Relaxed structures: P63/mmc Ti(0001) on Pm-3m Ca3BiN(110)

14 cells of Ti(0001) on 3 of Ca3BiN(110), with [1-100] along [001]; the film is strained by +0.9% and −3.9% in the plane and +0.9% along its normal. The learned potential PET-MAD placed the film on the substrate, for up to three pairs of terminations. DFT then relaxed up to 6 Å on each side of the interface, with the rest of the substrate held and the rest of the film rigid, and the same atoms of each slab alone.

The interface (Bi21Ca63N21Ti70), relaxed in r2SCAN+rVV10:
175
Lattice="4.8769 0 0 0 20.691 0 0 0 48" pbc="T T F"
Ca 2.435 5.337 6.597
Ca 2.435 12.234 6.597
Ca 2.435 19.131 6.597
Ca 0.001 3.282 7.915
Bi 4.875 6.813 7.949
Ca 0.001 10.179 7.915
Bi 4.875 13.71 7.949
Ca 0.001 17.076 7.915
Bi 4.875 20.607 7.949
N 2.434 3.603 7.955
N 2.434 10.5 7.955
N 2.434 17.397 7.955
Ca 2.44 1.623 9.479
Ca 2.44 8.52 9.479
Ca 2.44 15.417 9.479
Ca 2.439 5.089 9.787
Ca 2.439 11.986 9.787
Ca 2.439 18.883 9.787
Ca 0.001 0.014 11.37
N 2.437 0.005 11.387
Bi 4.874 3.398 11.385
Ca 0.001 6.911 11.37
N 2.437 6.902 11.387
Bi 4.874 10.295 11.385
Ca 0.001 13.808 11.37
N 2.437 13.799 11.387
Bi 4.874 17.192 11.385
Ca 2.438 1.724 13.078
Ca 2.438 5.173 13.078
Ca 2.438 8.621 13.078
Ca 2.438 12.07 13.078
Ca 2.438 15.518 13.078
Ca 2.438 18.967 13.078
Bi 0 0 14.802
Ca 0 3.449 14.802
N 2.438 3.449 14.802
Bi 0 6.897 14.802
Ca 0 10.345 14.802
N 2.438 10.345 14.802
Bi 0 13.794 14.802
Ca 0 17.242 14.802
N 2.438 17.242 14.802
Ca 2.438 1.724 16.526
Ca 2.438 5.173 16.526
Ca 2.438 8.621 16.526
Ca 2.438 12.07 16.526
Ca 2.438 15.518 16.526
Ca 2.438 18.967 16.526
Ca 0 0 18.25
N 2.438 0 18.25
Bi 0 3.449 18.25
Ca 0 6.897 18.25
N 2.438 6.897 18.25
Bi 0 10.345 18.25
Ca 0 13.794 18.25
N 2.438 13.794 18.25
Bi 0 17.242 18.25
Ca 2.438 1.724 19.975
Ca 2.438 5.173 19.975
Ca 2.438 8.621 19.975
Ca 2.438 12.07 19.975
Ca 2.438 15.518 19.975
Ca 2.438 18.967 19.975
Bi 0 0 21.699
Ca 0 3.449 21.699
N 2.438 3.449 21.699
Bi 0 6.897 21.699
Ca 0 10.345 21.699
N 2.438 10.345 21.699
Bi 0 13.794 21.699
Ca 0 17.242 21.699
N 2.438 17.242 21.699
Ca 2.438 1.724 23.423
Ca 2.438 5.173 23.423
Ca 2.438 8.621 23.423
Ca 2.438 12.07 23.423
Ca 2.438 15.518 23.423
Ca 2.438 18.967 23.423
Ca 4.876 13.819 25.046
Bi 0.001 3.436 25.072
N 2.437 13.726 25.075
Bi 4.876 17.218 25.063
Ca 0 20.682 25.134
N 2.439 20.678 25.116
Ca 0 6.908 25.16
N 2.439 6.92 25.33
Bi 0 10.248 25.339
Ca 2.439 4.859 26.625
Ca 2.437 18.825 26.725
Ca 2.437 12.117 26.784
Ca 2.434 15.528 26.857
Ca 2.441 1.518 27.039
Ca 2.44 8.414 27.144
Bi 4.871 13.821 28.202
N 2.442 3.449 28.339
N 2.434 17.262 28.411
Bi 0.001 20.565 28.604
Ca 4.872 16.97 28.832
Ca 0.008 3.053 28.903
Ca 0.001 10.646 29.138
Bi 0.009 7.304 29.543
N 2.441 10.919 29.497
Ca 2.451 4.998 29.899
Ca 2.427 13.334 29.923
Ca 2.436 18.985 29.868
Ti 2.431 10.551 31.318
Ti 4.855 20.683 31.802
Ti 2.392 7.502 32.019
Ti 2.49 1.552 32.124
Ti 4.864 14.754 32.112
Ti 0.017 5.861 32.211
Ti 0.083 9.038 32.227
Ti 2.444 16.343 32.151
Ti 0.016 11.909 32.33
Ti 4.841 3.047 32.41
Ti 4.811 17.869 32.401
Ti 2.374 4.471 32.676
Ti 2.384 13.378 32.694
Ti 2.385 19.334 32.652
Ti 3.077 8.991 34.272
Ti 0.784 1.426 34.375
Ti 0.732 7.446 34.377
Ti 0.749 16.247 34.426
Ti 3.216 0.205 34.54
Ti 3.134 6.165 34.511
Ti 0.749 10.461 34.502
Ti 3.169 11.744 34.541
Ti 3.074 2.919 34.605
Ti 0.548 4.55 34.634
Ti 0.53 13.366 34.604
Ti 3.179 14.988 34.562
Ti 3.089 17.717 34.601
Ti 0.562 19.308 34.599
Ti 4.862 0.085 36.875
Ti 2.424 1.563 36.875
Ti 4.862 3.041 36.875
Ti 2.424 4.519 36.875
Ti 4.862 5.997 36.875
Ti 2.424 7.475 36.875
Ti 4.862 8.953 36.875
Ti 2.424 10.431 36.875
Ti 4.862 11.909 36.875
Ti 2.424 13.386 36.875
Ti 4.862 14.864 36.875
Ti 2.424 16.342 36.875
Ti 4.862 17.82 36.875
Ti 2.424 19.298 36.875
Ti 3.142 0.08 39.249
Ti 0.703 1.558 39.249
Ti 3.142 3.036 39.249
Ti 0.703 4.514 39.249
Ti 3.142 5.992 39.249
Ti 0.703 7.47 39.249
Ti 3.142 8.948 39.249
Ti 0.703 10.426 39.249
Ti 3.142 11.904 39.249
Ti 0.703 13.382 39.249
Ti 3.142 14.86 39.249
Ti 0.703 16.337 39.249
Ti 3.142 17.816 39.249
Ti 0.703 19.293 39.249
Ti 4.832 0.08 41.44
Ti 2.394 1.558 41.44
Ti 4.832 3.036 41.44
Ti 2.394 4.514 41.44
Ti 4.832 5.992 41.44
Ti 2.394 7.47 41.44
Ti 4.832 8.948 41.44
Ti 2.394 10.426 41.44
Ti 4.832 11.904 41.44
Ti 2.394 13.382 41.44
Ti 4.832 14.86 41.44
Ti 2.394 16.338 41.44
Ti 4.832 17.816 41.44
Ti 2.394 19.293 41.44

The strained slab of P63/mmc Ti(0001) alone (Ti70), relaxed in r2SCAN+rVV10:
70
Lattice="4.8769 0 0 0 20.691 0 0 0 22.4" pbc="T T F"
Ti 4.815 0.102 6.643
Ti 2.378 1.582 6.642
Ti 4.814 3.058 6.644
Ti 2.378 4.536 6.644
Ti 4.815 6.015 6.642
Ti 2.379 7.493 6.646
Ti 4.816 8.972 6.644
Ti 2.377 10.448 6.642
Ti 4.815 11.927 6.642
Ti 2.377 13.404 6.646
Ti 4.816 14.883 6.642
Ti 2.376 16.361 6.643
Ti 4.815 17.837 6.643
Ti 2.377 19.316 6.645
Ti 3.099 0.104 8.816
Ti 0.662 1.58 8.816
Ti 3.099 3.057 8.818
Ti 0.662 4.537 8.816
Ti 3.1 6.013 8.817
Ti 0.661 7.492 8.815
Ti 3.099 8.971 8.817
Ti 0.662 10.45 8.816
Ti 3.101 11.925 8.817
Ti 0.66 13.404 8.816
Ti 3.1 14.884 8.816
Ti 0.661 16.36 8.817
Ti 3.1 17.838 8.817
Ti 0.66 19.314 8.817
Ti 4.842 0.104 11.2
Ti 2.404 1.582 11.2
Ti 4.842 3.06 11.2
Ti 2.404 4.538 11.2
Ti 4.842 6.016 11.2
Ti 2.404 7.494 11.2
Ti 4.842 8.972 11.2
Ti 2.404 10.45 11.2
Ti 4.842 11.928 11.2
Ti 2.404 13.406 11.2
Ti 4.842 14.884 11.2
Ti 2.404 16.362 11.2
Ti 4.842 17.84 11.2
Ti 2.404 19.318 11.2
Ti 3.122 0.1 13.575
Ti 0.683 1.578 13.575
Ti 3.122 3.056 13.575
Ti 0.683 4.534 13.575
Ti 3.122 6.011 13.575
Ti 0.683 7.489 13.575
Ti 3.122 8.967 13.575
Ti 0.683 10.445 13.575
Ti 3.122 11.923 13.575
Ti 0.683 13.401 13.575
Ti 3.122 14.879 13.575
Ti 0.683 16.357 13.575
Ti 3.122 17.835 13.575
Ti 0.683 19.313 13.575
Ti 4.813 0.1 15.765
Ti 2.374 1.578 15.765
Ti 4.813 3.056 15.765
Ti 2.374 4.534 15.765
Ti 4.813 6.011 15.765
Ti 2.374 7.489 15.765
Ti 4.813 8.967 15.765
Ti 2.374 10.445 15.765
Ti 4.813 11.923 15.765
Ti 2.374 13.401 15.765
Ti 4.813 14.879 15.765
Ti 2.374 16.357 15.765
Ti 4.813 17.835 15.765
Ti 2.374 19.313 15.765
